Relaxed structures: I41/amd ZrSiO4(110) on R-3 ZnSnF6(11-20)

3 cells of ZrSiO4(110) on 2 of ZnSnF6(11-20), with [1-1-1] along [1-10-1]; the film is strained by −0.1% and −3.6% in the plane and +2.1% along its normal. The learned potential PET-MAD placed the film on the substrate, for up to three pairs of terminations. DFT then relaxed up to 6 Å on each side of the interface, with the rest of the substrate held and the rest of the film rigid, and the same atoms of each slab alone.

The interface (96 F, 96 O, 24 Si, 16 Sn, 16 Zn and 24 Zr atoms), relaxed in r2SCAN+rVV10:
272
Lattice="5.4848 0 0 1.8532 14.7274 0 0 0 53.76" pbc="T T F"
F 2.641 7.104 6.932
F 3.567 14.468 6.932
F 5.364 6.766 7.816
F 6.291 14.13 7.816
F 2.973 1.997 7.996
F 3.9 9.361 7.996
Sn 3.685 7.358 8.494
Sn 4.612 14.722 8.494
Zn 3.315 3.557 8.969
Zn 4.242 10.92 8.969
F 3.314 5.417 9.144
F 4.241 12.78 9.144
F 1.17 0.506 9.597
F 5.126 3.164 9.577
F 2.096 7.87 9.597
F 6.053 10.528 9.577
F 3.753 0.467 10.196
F 4.68 7.831 10.196
F 2.205 3.103 10.509
F 0.733 5.457 10.508
F 3.132 10.467 10.509
F 1.659 12.821 10.508
Zn 5.472 0.005 11.118
Zn 6.399 7.369 11.118
Sn 0.487 3.679 11.307
Sn 1.413 11.043 11.307
F 5.67 1.848 11.951
F 6.597 9.212 11.951
F 4.224 4.214 12.06
F 2.6 6.84 12.148
F 5.151 11.578 12.06
F 3.527 14.204 12.148
F 5.327 6.837 12.788
F 6.253 14.201 12.788
F 1.456 4.231 12.923
F 2.382 11.595 12.923
F 2.968 1.823 12.992
F 3.894 9.186 12.992
Sn 2.742 0 13.732
Zn 3.206 3.682 13.732
Sn 3.669 7.364 13.732
Zn 4.132 11.046 13.732
F 3.444 5.541 14.471
F 4.37 12.905 14.471
F 1.05 0.547 14.601
F 4.93 3.14 14.623
F 1.977 7.911 14.601
F 5.856 10.504 14.623
F 3.761 0.542 15.34
F 4.687 7.905 15.34
F 2.155 3.135 15.362
F 3.082 10.499 15.362
F 6.173 5.504 15.492
F 7.1 12.868 15.492
Zn 0 0 16.232
Sn 0.463 3.682 16.232
Zn 0.927 7.364 16.232
Sn 1.39 11.046 16.232
F 0.238 1.859 16.971
F 1.165 9.223 16.971
F 4.256 4.229 17.101
F 2.651 6.822 17.123
F 5.183 11.593 17.101
F 3.577 14.186 17.123
F 1.482 4.223 17.84
F 2.408 11.587 17.84
F 5.361 6.817 17.862
F 6.288 14.18 17.862
F 2.968 1.823 17.992
F 3.894 9.186 17.992
Sn 2.742 0 18.732
Zn 3.206 3.682 18.732
Sn 3.669 7.364 18.732
Zn 4.132 11.046 18.732
F 3.444 5.541 19.471
F 4.37 12.905 19.471
F 1.05 0.547 19.601
F 4.93 3.14 19.623
F 1.977 7.911 19.601
F 5.856 10.504 19.623
F 3.761 0.542 20.34
F 4.687 7.905 20.34
F 2.155 3.135 20.362
F 3.082 10.499 20.362
F 6.173 5.504 20.492
F 7.1 12.868 20.492
Zn 0 0 21.232
Sn 0.463 3.682 21.232
Zn 0.927 7.364 21.232
Sn 1.39 11.046 21.232
F 1.182 9.211 21.94
F 3.626 14.183 21.941
F 0.259 1.856 21.958
F 5.178 11.566 22.075
F 2.664 6.856 22.177
F 4.323 4.181 22.251
F 1.532 4.207 22.813
F 2.431 11.576 22.823
F 6.217 14.216 22.817
F 5.423 6.827 22.908
F 3.894 9.179 23.001
F 2.948 1.877 23.127
Sn 4.494 14.725 23.616
Sn 3.734 7.38 23.746
Zn 4.152 11.021 23.756
Zn 3.187 3.72 23.919
F 0.842 0.298 24.297
F 4.376 12.89 24.31
F 5.96 10.33 24.353
F 3.411 5.63 24.541
F 2.081 7.939 24.713
F 4.698 3.302 25.181
F 2.967 10.426 25.328
F 3.46 0.44 25.375
F 4.766 7.894 25.385
F 1.713 12.889 25.366
F 2.058 3.54 25.531
F 5.993 5.485 25.896
Sn 6.75 11.074 26.02
Zn 7.081 14.72 26.061
Zn 1.025 7.306 26.183
F 0.694 1.617 26.303
F 4.944 11.534 26.344
Sn 0.462 3.582 26.726
F 6.552 9.383 27.093
F 4.273 4.634 27.597
F 2.444 2.27 27.839
F 1.82 11.849 27.797
O 1.552 7.232 28.045
O 6.892 14.502 28.039
O 1.537 4.528 28.22
O 5.083 2.524 28.335
O 4.181 9.492 28.356
O 4.323 12.4 28.497
Si 4.958 1.072 29.045
Si 1.656 5.926 29.026
Zr 3.305 3.489 29.12
Si 4.259 10.916 29.135
Zr 5.713 8.499 29.239
Zr 2.716 13.263 29.279
O 3.011 5.62 29.87
O 0.721 0.623 29.983
O 3.651 1.376 29.973
O 5.908 6.371 29.982
O 5.604 10.519 30
O 2.987 11.21 30.127
O 1.735 8.818 30.645
O 1.874 3.076 30.665
O 4.743 3.948 30.682
O 4.315 8.009 30.708
O 6.726 12.895 30.691
O 4.131 13.737 30.788
Zr 2.13 1.054 31.524
Si 0.569 3.5 31.525
Zr 4.505 5.942 31.521
Si 3.002 8.403 31.551
Zr 1.509 10.864 31.566
Si 5.454 13.315 31.587
O 0.388 2.157 32.394
O 0.757 4.843 32.397
O 2.803 7.047 32.385
O 5.672 14.656 32.438
O 3.172 9.712 32.462
O 5.29 11.974 32.452
O 3.134 2.165 33.049
O 5.938 9.732 33.039
O 3.497 4.837 33.054
O 5.56 7.065 33.052
O 2.541 11.979 33.055
O 2.919 14.664 33.066
Zr 4.835 1.041 33.926
Si 3.316 3.497 33.929
Zr 1.796 5.95 33.926
Si 5.762 8.406 33.929
Zr 4.242 10.86 33.926
Si 2.723 13.315 33.929
O 4.598 3.072 34.804
O 2.033 3.922 34.805
O 1.56 7.981 34.804
O 4.479 8.831 34.805
O 4.005 12.89 34.804
O 6.925 13.74 34.805
O 3.375 0.617 35.435
O 0.81 1.467 35.433
O 5.821 5.526 35.435
O 3.256 6.377 35.433
O 2.782 10.436 35.435
O 5.702 11.286 35.433
Si 2.091 1.041 36.31
Zr 0.574 3.498 36.312
Si 4.537 5.95 36.31
Zr 3.02 8.407 36.312
Si 1.498 10.86 36.31
Zr 5.466 13.316 36.312
O 2.278 2.375 37.191
O 4.349 4.617 37.19
O 4.724 7.284 37.191
O 1.31 9.526 37.19
O 1.685 12.193 37.191
O 3.756 14.435 37.19
O 5.021 2.375 37.816
O 1.607 4.617 37.818
O 1.982 7.285 37.816
O 4.053 9.527 37.818
O 4.428 12.194 37.816
O 6.499 14.436 37.818
Si 4.835 1.042 38.698
Zr 3.315 3.496 38.695
Si 1.796 5.952 38.698
Zr 5.761 8.405 38.695
Si 4.242 10.861 38.698
Zr 2.722 13.314 38.695
O 0.633 0.618 39.573
O 3.553 1.467 39.574
O 3.079 5.527 39.573
O 5.998 6.377 39.574
O 5.525 10.436 39.573
O 2.96 11.286 39.574
O 1.855 3.072 40.204
O 4.775 3.922 40.202
O 4.301 7.981 40.204
O 1.736 8.831 40.202
O 6.747 12.89 40.204
O 4.182 13.74 40.202
Zr 2.093 1.043 41.082
Si 0.572 3.496 41.079
Zr 4.539 5.952 41.082
Si 3.018 8.405 41.079
Zr 1.5 10.861 41.082
Si 5.463 13.314 41.079
O 0.387 2.161 41.96
O 0.755 4.83 41.962
O 2.833 7.07 41.96
O 3.201 9.739 41.962
O 5.279 11.979 41.96
O 5.647 14.648 41.962
O 3.131 2.157 42.581
O 3.498 4.835 42.578
O 5.577 7.066 42.581
O 5.944 9.745 42.578
O 2.538 11.975 42.581
O 2.905 14.654 42.578
Si 3.317 3.497 43.44
Si 5.763 8.406 43.44
Si 2.724 13.315 43.44
Zr 4.836 1.041 43.48
Zr 1.797 5.95 43.48
Zr 4.243 10.86 43.48
O 4.623 3.092 44.297
O 2.014 3.904 44.301
O 1.585 8.001 44.297
O 4.46 8.813 44.301
O 4.031 12.911 44.297
O 6.905 13.722 44.301
O 0.768 1.333 45.048
O 3.214 6.242 45.048
O 5.66 11.151 45.048
O 3.421 0.751 45.054
O 5.867 5.661 45.054
O 2.828 10.57 45.054
Zr 0.574 3.495 45.736
Zr 3.02 8.405 45.736
Zr 5.466 13.314 45.736
Si 2.093 1.041 46.009
Si 4.539 5.95 46.009
Si 1.5 10.859 46.009
O 1.955 2.451 46.814
O 4.671 4.536 46.811
O 4.401 7.36 46.814
O 1.632 9.445 46.811
O 6.847 12.269 46.814
O 4.078 14.354 46.811

The strained slab of I41/amd ZrSiO4(110) alone (96 O, 24 Si and 24 Zr atoms), relaxed in r2SCAN+rVV10:
144
Lattice="5.4848 0 0 1.8532 14.7274 0 0 0 32" pbc="T T F"
O 4.719 2.47 6.701
O 1.92 4.544 6.704
O 1.681 7.379 6.701
O 4.367 9.454 6.704
O 4.127 12.288 6.7
O 6.812 14.362 6.703
Si 4.841 1.053 7.499
Si 1.802 5.963 7.499
Si 4.248 10.872 7.499
Zr 3.322 3.508 7.761
Zr 5.768 8.417 7.761
Zr 2.729 13.326 7.761
O 0.685 0.759 8.449
O 3.131 5.668 8.45
O 5.577 10.577 8.449
O 3.516 1.35 8.454
O 5.962 6.259 8.454
O 2.924 11.168 8.454
O 1.885 3.097 9.209
O 4.76 3.921 9.206
O 4.331 8.006 9.209
O 1.722 8.83 9.206
O 6.777 12.915 9.209
O 4.168 13.739 9.206
Zr 2.099 1.054 10.027
Zr 4.545 5.963 10.027
Zr 1.506 10.872 10.027
Si 0.579 3.508 10.063
Si 3.025 8.417 10.063
Si 5.471 13.326 10.063
O 0.393 2.168 10.922
O 0.764 4.846 10.925
O 2.839 7.077 10.922
O 3.21 9.756 10.925
O 5.284 11.986 10.922
O 5.656 14.665 10.925
O 3.137 2.173 11.545
O 3.506 4.843 11.543
O 5.583 7.082 11.545
O 5.952 9.752 11.543
O 2.544 11.991 11.545
O 2.913 14.661 11.543
Zr 4.841 1.053 12.423
Si 3.322 3.508 12.425
Zr 1.802 5.962 12.423
Si 5.768 8.418 12.425
Zr 4.248 10.871 12.423
Si 2.729 13.327 12.425
O 4.605 3.083 13.301
O 2.04 3.933 13.302
O 1.566 7.993 13.301
O 4.486 8.842 13.302
O 4.012 12.902 13.301
O 6.932 13.752 13.302
O 3.381 0.629 13.932
O 0.816 1.479 13.929
O 5.827 5.538 13.932
O 3.262 6.388 13.929
O 2.789 10.447 13.932
O 5.708 11.297 13.929
Si 2.097 1.053 14.807
Zr 0.58 3.509 14.809
Si 4.543 5.962 14.807
Zr 3.026 8.418 14.809
Si 1.505 10.871 14.807
Zr 5.472 13.327 14.809
O 2.284 2.386 15.688
O 4.355 4.628 15.687
O 4.73 7.295 15.688
O 1.317 9.537 15.687
O 1.692 12.204 15.688
O 3.763 14.447 15.687
O 5.028 2.387 16.313
O 1.614 4.629 16.315
O 1.989 7.296 16.313
O 4.06 9.538 16.315
O 4.435 12.205 16.313
O 6.506 14.447 16.315
Si 4.842 1.054 17.195
Zr 3.322 3.507 17.192
Si 1.803 5.963 17.195
Zr 5.768 8.416 17.192
Si 4.249 10.872 17.195
Zr 2.729 13.326 17.192
O 0.639 0.629 18.07
O 3.559 1.479 18.071
O 3.085 5.538 18.07
O 6.005 6.388 18.071
O 5.531 10.447 18.07
O 2.966 11.297 18.071
O 1.862 3.083 18.701
O 4.782 3.933 18.699
O 4.308 7.992 18.701
O 1.743 8.842 18.699
O 6.754 12.902 18.701
O 4.189 13.752 18.699
Zr 2.1 1.054 19.578
Si 0.578 3.507 19.576
Zr 4.546 5.964 19.578
Si 3.024 8.416 19.576
Zr 1.507 10.873 19.578
Si 5.47 13.325 19.576
O 0.393 2.172 20.457
O 0.761 4.841 20.459
O 2.839 7.082 20.457
O 3.207 9.75 20.459
O 5.285 11.991 20.457
O 5.653 14.659 20.459
O 3.137 2.168 21.078
O 3.504 4.847 21.075
O 5.583 7.077 21.078
O 5.95 9.756 21.075
O 2.544 11.986 21.078
O 2.911 14.665 21.075
Si 3.324 3.508 21.937
Si 5.769 8.418 21.937
Si 2.731 13.327 21.937
Zr 4.842 1.053 21.977
Zr 1.803 5.962 21.977
Zr 4.249 10.871 21.977
O 4.63 3.104 22.794
O 2.02 3.915 22.798
O 1.591 8.013 22.794
O 4.466 8.824 22.798
O 4.037 12.922 22.794
O 6.912 13.733 22.798
O 0.774 1.344 23.545
O 3.22 6.253 23.545
O 5.666 11.162 23.545
O 3.427 0.763 23.55
O 5.873 5.672 23.55
O 2.835 10.581 23.55
Zr 0.58 3.507 24.232
Zr 3.026 8.416 24.232
Zr 5.472 13.325 24.232
Si 2.099 1.052 24.506
Si 4.545 5.961 24.506
Si 1.507 10.87 24.506
O 1.962 2.462 25.311
O 4.677 4.547 25.308
O 4.408 7.372 25.311
O 1.638 9.456 25.308
O 6.854 12.281 25.311
O 4.084 14.366 25.308
